Relaxed structures: Fm-3m Ag(100) on I4/m Ga2Te5(121)

8 cells of Ag(100) on 1 of Ga2Te5(121), with [03-1] along [1-11]; the film is strained by +2.6% and +1.4% in the plane and −2.8% along its normal. The learned potential PET-MAD placed the film on the substrate, for up to three pairs of terminations. DFT then relaxed up to 6 Å on each side of the interface, with the rest of the substrate held and the rest of the film rigid, and the same atoms of each slab alone.

The interface (Ag48Ga14Te35), relaxed in r2SCAN+rVV10:
97
Lattice="6.6256 0 0 1.2965 10.4716 0 0 0 46.08" pbc="T T F"
Te 4.111 6.015 6.988
Te 2.813 0.033 7.417
Te 1.374 3.421 7.553
Te 5.681 1.814 7.74
Ga 6.493 5.465 7.697
Te 7.562 7.822 8.077
Ga 4.904 8.168 8.232
Ga 2.094 0.232 9.888
Te 6.044 0.561 10.208
Te 5.899 4.985 10.646
Te 1.779 6.803 10.805
Te 4.268 8.408 10.848
Te 2.836 2.398 11.233
Ga 6.865 2.735 11.554
Ga 5.089 5.203 13.142
Te 2.478 5.513 13.444
Te 2.351 9.957 13.808
Te 3.553 1.201 13.937
Te 6.051 2.916 14.066
Te 5.924 7.36 14.429
Ga 3.313 7.67 14.731
Ga 1.536 10.138 16.32
Te 5.551 10.449 16.622
Te 4.128 4.421 16.985
Te 6.626 6.136 17.114
Te 2.498 7.851 17.243
Te 1.075 1.824 17.606
Ga 5.089 2.135 17.908
Ga 3.313 4.602 19.497
Te 0.701 4.913 19.799
Te 7.2 9.357 20.162
Te 1.776 0.6 20.291
Te 4.274 2.316 20.42
Te 4.148 6.76 20.784
Ga 1.536 7.07 21.086
Ga 6.42 9.634 22.687
Te 3.801 9.875 23.035
Te 2.351 3.811 23.255
Te 4.841 5.568 23.369
Te 7.308 7.287 23.559
Te 5.99 1.316 23.861
Ga 3.446 1.589 24.193
Ga 1.683 4.119 25.779
Te 5.718 4.329 26.226
Te 2.598 6.425 26.701
Te 2.623 1.861 26.818
Te 5.453 8.785 26.794
Te 7.902 10.396 27.163
Ga 6.654 6.495 27.492
Ag 4.612 0.716 29.177
Ag 0.61 1.996 29.202
Ag 3.3 3.299 29.243
Ag 5.922 4.55 29.229
Ag 4.572 7.154 29.243
Ag 3.289 9.735 29.194
Ag 1.951 5.856 29.349
Ag 7.264 8.508 29.337
Ag 6.617 0.018 31.217
Ag 2.632 1.284 31.173
Ag 5.274 2.613 31.208
Ag 1.283 3.878 31.214
Ag 3.941 5.213 31.234
Ag 6.563 6.529 31.217
Ag 5.228 9.193 31.21
Ag 2.632 7.854 31.258
Ag 4.621 0.66 33.19
Ag 0.643 1.956 33.191
Ag 3.277 3.256 33.202
Ag 5.925 4.571 33.203
Ag 1.938 5.871 33.186
Ag 4.604 7.19 33.196
Ag 7.232 8.507 33.167
Ag 3.259 9.825 33.209
Ag 2.623 1.303 35.168
Ag 5.27 2.612 35.168
Ag 1.291 3.921 35.168
Ag 3.937 5.23 35.168
Ag 6.584 6.539 35.168
Ag 2.605 7.848 35.168
Ag 5.252 9.157 35.168
Ag 7.898 10.466 35.168
Ag 4.609 0.647 37.163
Ag 0.63 1.956 37.163
Ag 3.277 3.265 37.163
Ag 5.924 4.574 37.163
Ag 1.945 5.883 37.163
Ag 4.591 7.192 37.163
Ag 7.238 8.501 37.163
Ag 3.259 9.81 37.163
Ag 2.618 1.303 39.108
Ag 5.265 2.612 39.108
Ag 1.286 3.921 39.108
Ag 3.932 5.23 39.108
Ag 6.579 6.539 39.108
Ag 2.6 7.848 39.108
Ag 5.247 9.157 39.108
Ag 7.893 10.466 39.108

The strained slab of Fm-3m Ag(100) alone (Ag48), relaxed in r2SCAN+rVV10:
48
Lattice="6.6256 0 0 1.2965 10.4716 0 0 0 23.04" pbc="T T F"
Ag 4.609 0.667 6.588
Ag 0.63 1.976 6.588
Ag 3.276 3.284 6.588
Ag 5.923 4.593 6.588
Ag 1.944 5.902 6.588
Ag 4.591 7.211 6.588
Ag 7.237 8.52 6.588
Ag 3.259 9.829 6.588
Ag 6.6 0.011 8.534
Ag 2.621 1.32 8.534
Ag 5.268 2.629 8.534
Ag 1.289 3.938 8.534
Ag 3.935 5.247 8.534
Ag 6.582 6.556 8.534
Ag 2.603 7.865 8.534
Ag 5.25 9.174 8.534
Ag 4.612 0.665 10.528
Ag 0.633 1.974 10.528
Ag 3.28 3.283 10.528
Ag 5.926 4.591 10.528
Ag 1.947 5.9 10.528
Ag 4.594 7.209 10.528
Ag 7.241 8.518 10.528
Ag 3.262 9.827 10.528
Ag 6.603 0.011 12.512
Ag 2.624 1.32 12.512
Ag 5.271 2.628 12.512
Ag 1.292 3.937 12.512
Ag 3.938 5.246 12.512
Ag 6.585 6.555 12.512
Ag 2.606 7.864 12.512
Ag 5.253 9.173 12.512
Ag 4.61 0.664 14.506
Ag 0.631 1.973 14.506
Ag 3.278 3.282 14.506
Ag 5.925 4.591 14.506
Ag 1.946 5.9 14.506
Ag 4.592 7.209 14.506
Ag 7.239 8.518 14.506
Ag 3.26 9.826 14.506
Ag 6.598 0.011 16.451
Ag 2.619 1.32 16.451
Ag 5.266 2.629 16.451
Ag 1.287 3.938 16.451
Ag 3.933 5.247 16.451
Ag 6.58 6.556 16.451
Ag 2.601 7.864 16.451
Ag 5.248 9.173 16.451
